Relaxed structures from a DFT study of Cl on N's site in YAl3N4 (Cm)

They can include metastable forms and reference structures, such as a clean host or a free molecule. Learned potentials proposed many of the starting structures, and made any amorphous part.

A periodic cell (Al27ClN35Y9, charge +2), relaxed in DD-RSH-CAM:
72
Lattice="0 -9.8123 0 9.1326 0 5.0285 -8.6343 -4.9061 5.0669" pbc="T T T"
N 0.076 -8.158 1.308
N 0.076 -1.654 1.307
N 0.15 -4.907 1.367
Al 1.846 -4.904 2.112
Al 1.625 -7.856 2.193
Al 1.626 -1.953 2.193
Al -1.362 -8.174 2.483
Al -1.337 -4.908 2.475
Al -1.361 -1.643 2.483
N -1.222 -9.814 3.442
N 4.72 -4.908 3.44
N 4.824 -8.152 3.502
N -1.244 -6.543 3.474
N -1.245 -3.273 3.474
N 4.825 -1.665 3.502
N -4.651 -6.54 3.892
Al -5.51 -4.904 3.929
N -4.651 -3.267 3.892
N -4.635 -9.81 3.956
N 1.243 -8.141 3.982
N 1.264 -4.904 3.98
N 1.243 -1.666 3.982
Al -5.535 -11.439 4.423
Al -5.535 -8.182 4.422
Al 0.366 -9.811 4.476
Al 0.352 -6.52 4.517
Al 6.327 -4.905 4.46
Al 0.352 -3.289 4.516
Al 6.37 -8.062 4.579
Al 6.371 -1.748 4.58
Y 3.223 -8.186 4.995
Y 3.211 -4.908 5.035
Y 3.224 -1.629 4.994
Y -2.712 -9.813 5.058
Y -2.76 -6.526 5.067
Y -2.761 -3.29 5.067
N 3.358 -9.814 6.343
N -2.574 -11.461 6.387
N -2.574 -8.168 6.387
N 3.366 -6.559 6.358
N -2.401 -4.908 6.376
N 3.366 -3.256 6.358
N 0.09 -9.812 6.495
N 6.04 -8.175 6.52
N 0.127 -6.57 6.507
Cl -5.824 -4.904 6.492
N 6.026 -4.906 6.49
N 0.127 -3.241 6.507
N 6.04 -1.637 6.521
N -5.839 -11.432 6.563
N -5.839 -8.19 6.563
Al -0.872 -11.439 7.129
Al 5.05 -9.812 7.115
Al -0.871 -8.185 7.129
Al 5.086 -6.566 7.072
Al -0.703 -4.906 7.07
Al 5.086 -3.245 7.072
Al 1.855 -6.601 7.428
Al 1.855 -3.217 7.428
Al -4.005 -11.452 7.541
Al 1.876 -9.815 7.453
Al -4.005 -8.177 7.541
Al -3.235 -4.908 7.956
N 1.894 -4.909 8.366
N 1.996 -11.438 8.453
N 1.996 -8.192 8.453
N -1.391 -11.414 9.015
N -1.39 -8.208 9.015
N -1.516 -4.905 8.985
Y 0.518 -11.406 10.065
Y 0.519 -8.22 10.065
Y 0.466 -4.905 10.067

A periodic cell (Al27ClN35Y9), relaxed in DD-RSH-CAM:
72
Lattice="0 -9.8123 0 9.1326 0 5.0285 -8.6343 -4.9061 5.0669" pbc="T T T"
N 0.04 -8.166 1.335
N 0.031 -1.649 1.333
N 0.136 -4.905 1.377
N 2.79 -6.528 1.547
N 2.791 -3.278 1.545
Al 1.828 -4.902 2.149
Al 1.621 -7.909 2.188
Al 1.623 -1.889 2.175
Cl 2.975 -9.805 2.354
Al -1.388 -8.176 2.504
Al -1.373 -4.906 2.474
Al -1.39 -1.64 2.506
N -1.254 -9.813 3.476
N 4.945 -8.114 3.541
N -1.293 -6.53 3.483
N 4.74 -4.906 3.474
N -1.298 -3.284 3.487
N 4.946 -1.699 3.542
N -4.679 -9.808 3.94
N -4.665 -6.535 3.869
N -4.677 -3.278 3.871
N 1.176 -8.112 3.999
N 1.235 -4.901 4.003
N 1.174 -1.691 3.992
Al -5.733 -4.916 4.188
Al -5.549 -11.478 4.39
Al -5.549 -8.14 4.391
Al 0.339 -9.809 4.493
Al 0.31 -6.522 4.522
Al 6.354 -4.904 4.489
Al 0.308 -3.281 4.521
Al 6.448 -8.066 4.624
Al 6.45 -1.743 4.627
Y 3.227 -8.209 4.899
Y 3.225 -1.602 4.893
Y -8.567 -11.421 5.049
Y -8.565 -8.203 5.048
Y -8.491 -4.909 5.047
Y -2.812 -13.125 5.089
Y -2.768 -9.813 5.053
Y -2.802 -6.503 5.087
Y 3.196 -4.907 5.054
N 3.351 -9.816 6.292
N 3.373 -6.617 6.293
N 3.369 -3.195 6.287
N -2.582 -11.45 6.385
N -2.581 -8.177 6.386
N -2.339 -4.907 6.399
N 0.097 -13.005 6.475
N 0.082 -9.812 6.495
N 6.044 -8.179 6.542
N 0.094 -6.616 6.474
N 6.011 -4.906 6.478
N 6.042 -1.634 6.549
Al -0.871 -11.431 7.124
Al 5.03 -9.812 7.098
Al -0.871 -8.191 7.124
Al 5.055 -6.563 7.083
Al -0.6 -4.904 7.111
Al 5.049 -3.25 7.084
Al 1.845 -6.618 7.344
Al 1.847 -3.199 7.344
Al 1.877 -9.815 7.42
Al -3.973 -11.443 7.578
Al -3.973 -8.183 7.577
Al -3.144 -4.907 7.995
N 1.77 -4.907 8.091
N 1.987 -11.435 8.417
N 1.988 -8.194 8.413
N -1.341 -11.394 9.031
N -1.339 -8.226 9.031
N -1.444 -4.902 9.013

A periodic cell (Al27ClN35Y9, charge +1, net moment 1 μB), relaxed in DD-RSH-CAM:
72
Lattice="0 -9.8123 0 9.1326 0 5.0285 -8.6343 -4.9061 5.0669" pbc="T T T"
N 0.073 -8.16 1.316
N 0.073 -1.659 1.317
N 0.135 -4.908 1.365
Al 1.835 -4.909 2.108
Al 1.621 -7.851 2.204
Al 1.621 -1.965 2.205
Al -1.371 -8.177 2.484
Al -1.348 -4.911 2.476
Al -1.373 -1.65 2.482
N -1.236 -9.822 3.441
N 4.727 -4.912 3.436
N 4.833 -8.165 3.503
N -1.254 -6.548 3.474
N -1.256 -3.277 3.479
N 4.836 -1.668 3.504
N -4.636 -9.816 3.945
N -4.653 -6.547 3.886
Al -5.509 -4.911 3.92
N -4.653 -3.274 3.882
N 1.233 -8.153 3.988
N 1.253 -4.908 3.978
N 1.235 -1.67 3.989
Al -5.543 -11.443 4.41
Al -5.542 -8.192 4.413
Al 0.354 -9.818 4.476
Al 0.347 -6.527 4.513
Al 6.332 -4.913 4.459
Al 0.346 -3.295 4.516
Al 6.377 -8.067 4.58
Al 6.381 -1.759 4.58
Y 3.221 -8.18 4.978
Y 3.207 -4.915 5.012
Y 3.224 -1.638 4.984
Y -2.723 -9.818 5.056
Y -2.77 -6.53 5.062
Y -2.775 -3.295 5.066
N 3.356 -9.816 6.33
N 3.36 -3.266 6.348
N -2.582 -11.467 6.391
N -2.58 -8.171 6.388
N 3.358 -6.562 6.354
N -2.402 -4.914 6.377
N 0.081 -9.818 6.491
N 6.037 -8.177 6.515
N 0.12 -6.574 6.498
Cl -5.836 -4.91 6.489
N 6.024 -4.911 6.485
N 0.119 -3.25 6.5
N 6.035 -1.646 6.513
N -5.848 -11.433 6.553
N -5.846 -8.196 6.561
Al -0.876 -11.446 7.131
Al 5.047 -9.816 7.108
Al -0.875 -8.191 7.127
Al 5.079 -6.57 7.067
Al -0.705 -4.913 7.073
Al 5.08 -3.255 7.065
Al 1.87 -9.821 7.441
Al 1.845 -6.603 7.422
Al 1.846 -3.226 7.417
Al -4.017 -11.459 7.547
Al -4.012 -8.179 7.545
Al -3.223 -4.915 7.962
N 1.989 -11.447 8.433
N 1.991 -8.2 8.438
N 1.894 -4.914 8.361
N -1.383 -11.42 9.016
N -1.384 -8.219 9.013
N -1.506 -4.913 8.99
Y 0.531 -11.415 10.062
Y 0.527 -8.213 10.061
Y 0.476 -4.91 10.069

A periodic cell (Al27ClN35Y9, charge +1, net moment 1 μB), relaxed in DD-RSH-CAM:
72
Lattice="0 -9.8123 0 9.1326 0 5.0285 -8.6343 -4.9061 5.0669" pbc="T T T"
N 0.068 -8.171 1.326
N 0.067 -1.643 1.325
N 0.142 -4.907 1.381
Cl 2.925 -9.81 2.024
Al 1.835 -4.904 2.142
Al 1.617 -7.879 2.218
Al 1.617 -1.929 2.218
Al -1.371 -8.18 2.499
Al -1.36 -4.907 2.481
Al -1.371 -1.636 2.5
N -1.236 -9.813 3.469
N 4.904 -8.131 3.534
N -1.275 -6.537 3.483
N 4.726 -4.907 3.469
N -1.277 -3.277 3.484
N 4.906 -1.683 3.535
N -4.672 -6.527 3.889
N -4.675 -3.279 3.887
N -4.665 -9.808 3.955
N 1.2 -8.122 4.012
Al -5.651 -4.905 4.024
N 1.245 -4.903 4.003
N 1.198 -1.685 4.011
Al -5.547 -11.461 4.411
Al -5.547 -8.157 4.412
Al 0.348 -9.81 4.5
Al 0.323 -6.521 4.53
Al 6.339 -4.904 4.485
Al 0.322 -3.286 4.53
Al 6.422 -8.065 4.613
Al 6.424 -1.744 4.614
Y 3.228 -8.201 4.937
Y 3.23 -1.608 4.935
Y -8.537 -4.907 5.03
Y -2.793 -13.114 5.086
Y -8.587 -11.415 5.051
Y -2.745 -9.813 5.059
Y -8.586 -8.211 5.051
Y -2.79 -6.514 5.085
Y 3.198 -4.907 5.056
N 3.353 -9.813 6.318
N 3.375 -6.603 6.32
N 3.372 -3.209 6.316
N -2.583 -11.453 6.391
N -2.583 -8.174 6.392
N -2.368 -4.907 6.395
N 0.098 -13.022 6.491
N 0.081 -9.811 6.504
N 6.048 -8.179 6.542
N 0.097 -6.6 6.49
N 6.012 -4.905 6.492
N 6.048 -1.631 6.545
N -5.846 -11.436 6.601
N -5.846 -8.185 6.601
Al -0.877 -11.432 7.134
Al 5.038 -9.81 7.112
Al -0.876 -8.19 7.134
Al 5.069 -6.568 7.083
Al -0.649 -4.905 7.099
Al 5.067 -3.242 7.082
Al 1.874 -9.813 7.438
Al 1.841 -6.621 7.365
Al 1.841 -3.193 7.364
Al -3.987 -11.447 7.571
Al -3.987 -8.179 7.571
Al -3.185 -4.907 7.985
N 1.819 -4.907 8.154
N 1.987 -11.437 8.437
N 1.988 -8.19 8.436
N -1.362 -11.4 9.033
N -1.361 -8.22 9.033
N -1.455 -4.903 9.012

A periodic cell (Al27ClN35Y9, charge +1, net moment 1 μB), relaxed in DD-RSH-CAM:
72
Lattice="0 -9.8123 0 9.1326 0 5.0285 -8.6343 -4.9061 5.0669" pbc="T T T"
N 0.086 -8.15 1.335
N 0.062 -1.656 1.326
N 0.122 -4.887 1.366
Al 1.83 -4.906 2.096
Al 1.646 -7.802 2.231
Al 1.617 -1.954 2.209
Al -1.356 -8.181 2.499
Al -1.35 -4.902 2.485
Al -1.391 -1.649 2.489
Al 4.549 -6.555 2.55
N 4.768 -4.862 3.442
N -1.26 -9.832 3.456
N 4.884 -8.207 3.516
N -1.252 -6.542 3.477
N -1.286 -3.264 3.497
N 4.848 -1.67 3.506
N -4.635 -9.809 3.928
N -4.656 -6.547 3.884
Al -5.513 -4.91 3.9
N -4.656 -3.276 3.869
N 1.178 -8.182 4
N 1.213 -4.882 3.97
N 1.232 -1.672 3.996
Al -5.559 -11.437 4.382
Al -5.536 -8.192 4.393
Al 0.335 -9.829 4.486
Al 0.347 -6.527 4.516
Al 6.349 -4.908 4.471
Al 0.323 -3.285 4.525
Al 6.399 -8.079 4.595
Al 6.391 -1.761 4.584
Y 3.21 -8.153 4.921
Y -8.561 -11.406 5.049
Y 3.191 -4.964 4.959
Y 3.234 -1.645 4.991
Y -2.798 -13.105 5.104
Y -2.741 -9.837 5.084
Y -2.768 -6.525 5.056
N 3.352 -9.809 6.311
N 3.361 -3.295 6.327
N -2.618 -11.472 6.439
N -5.904 -11.404 6.408
N -2.567 -8.163 6.373
N 3.371 -6.571 6.36
N -2.377 -4.927 6.377
N 0.065 -9.827 6.498
N 6.055 -8.184 6.526
N 0.136 -6.582 6.504
Cl -5.836 -4.909 6.488
N 6.033 -4.913 6.494
N 0.11 -3.248 6.508
N 6.029 -1.649 6.507
N -5.846 -8.187 6.573
Al 5.039 -9.806 7.094
Al -0.868 -8.193 7.123
Al 5.085 -6.576 7.057
Al -0.68 -4.922 7.077
Al 5.073 -3.265 7.054
Al -0.897 -11.451 7.156
Al 1.869 -9.822 7.417
Al 1.862 -6.613 7.413
Al 1.85 -3.229 7.393
Al -3.982 -8.165 7.548
Al -3.188 -4.932 7.969
N 1.982 -11.447 8.396
N 1.993 -8.206 8.44
N 1.887 -4.917 8.356
N -1.361 -11.423 9.046
N -1.368 -8.212 9.011
N -1.469 -4.935 8.994
Y 0.498 -14.709 10.093
Y 0.532 -8.209 10.063
